Relaxed structures: BaScAlO4

In BaScAlO4, every Sc atom was replaced by Y or La. Each began in the structure of BaScAlO4, and the atoms and the lattice relaxed within its symmetry.

BaScAlO4 (Imma), relaxed in HSE06 (VASP):
{"group": "Imma", "cell": {"a": 6.221, "b": 6.656, "c": 9.183}, "sites": [["Al", "4d", 0.25, 0.25, 0.75], ["Ba", "4e", 0, 0.25, 0.3674], ["O", "8h", 0, 0.0615, 0.7666], ["O", "8i", 0.2132, 0.25, 0.9647], ["Sc", "4a", 0, 0, 0]]}

BaScAlO4 (Imma), relaxed in PBEsol (VASP):
{"group": "Imma", "cell": {"a": 6.195, "b": 6.636, "c": 9.19}, "sites": [["Al", "4d", 0.25, 0.25, 0.75], ["Ba", "4e", 0, 0.25, 0.3666], ["O", "8h", 0, 0.0612, 0.7672], ["O", "8i", 0.2138, 0.25, 0.9651], ["Sc", "4a", 0, 0, 0]]}

BaScAlO4 (Imma), relaxed in r2SCAN (VASP):
{"group": "Imma", "cell": {"a": 6.196, "b": 6.671, "c": 9.23}, "sites": [["Al", "4d", 0.25, 0.25, 0.75], ["Ba", "4e", 0, 0.25, 0.3659], ["O", "8h", 0, 0.0624, 0.767], ["O", "8i", 0.2147, 0.25, 0.9637], ["Sc", "4a", 0, 0, 0]]}

BaYAlO4 (Imma), relaxed in PBEsol (VASP):
{"group": "Imma", "cell": {"a": 6.235, "b": 6.964, "c": 9.337}, "sites": [["Al", "4d", 0.25, 0.25, 0.75], ["Ba", "4e", 0, 0.25, 0.3647], ["O", "8h", 0, 0.0657, 0.7592], ["O", "8i", 0.224, 0.25, 0.9614], ["Y", "4a", 0, 0, 0]]}

BaYAlO4 (Imma), relaxed in r2SCAN (VASP):
{"group": "Imma", "cell": {"a": 6.244, "b": 6.997, "c": 9.382}, "sites": [["Al", "4d", 0.25, 0.25, 0.75], ["Ba", "4e", 0, 0.25, 0.3648], ["O", "8h", 0, 0.0667, 0.7593], ["O", "8i", 0.2247, 0.25, 0.9597], ["Y", "4a", 0, 0, 0]]}

BaLaAlO4 (Imma), unstable to distortion according to a learned potential, relaxed in PBEsol (VASP):
{"group": "Imma", "cell": {"a": 6.295, "b": 7.349, "c": 9.419}, "sites": [["Al", "4d", 0.25, 0.25, 0.75], ["Ba", "4e", 0, 0.25, 0.3667], ["La", "4a", 0, 0, 0], ["O", "8h", 0, 0.0708, 0.7506], ["O", "8i", 0.2308, 0.25, 0.9574]]}

BaLaAlO4 (Imma), unstable to distortion according to a learned potential, relaxed in r2SCAN (VASP):
{"group": "Imma", "cell": {"a": 6.315, "b": 7.387, "c": 9.464}, "sites": [["Al", "4d", 0.25, 0.25, 0.75], ["Ba", "4e", 0, 0.25, 0.3674], ["La", "4a", 0, 0, 0], ["O", "8h", 0, 0.0717, 0.7508], ["O", "8i", 0.2315, 0.25, 0.9551]]}

BaYAlO4 (Imma), held on the lattice of BaScAlO4, relaxed in HSE06 (VASP):
{"group": "Imma", "cell": {"a": 6.221, "b": 6.656, "c": 9.184}, "sites": [["Al", "4c", 0.25, 0.25, 0.25], ["Ba", "4e", 0, 0.25, 0.6306], ["O", "8h", 0, 0.0625, 0.2408], ["O", "8i", 0.2261, 0.25, 0.043], ["Y", "4a", 0, 0, 0]]}

BaYAlO4 (Imma), held on the lattice of BaScAlO4, relaxed in PBEsol (VASP):
{"group": "Imma", "cell": {"a": 6.194, "b": 6.635, "c": 9.192}, "sites": [["Al", "4d", 0.25, 0.25, 0.75], ["Ba", "4e", 0, 0.25, 0.3681], ["O", "8h", 0, 0.0625, 0.7597], ["O", "8i", 0.2274, 0.25, 0.9576], ["Y", "4a", 0, 0, 0]]}

BaYAlO4 (Imma), held on the lattice of BaScAlO4, relaxed in r2SCAN (VASP):
{"group": "Imma", "cell": {"a": 6.196, "b": 6.672, "c": 9.23}, "sites": [["Al", "4c", 0.25, 0.25, 0.25], ["Ba", "4e", 0, 0.25, 0.6323], ["O", "8h", 0, 0.0635, 0.2403], ["O", "8i", 0.228, 0.25, 0.0438], ["Y", "4a", 0, 0, 0]]}
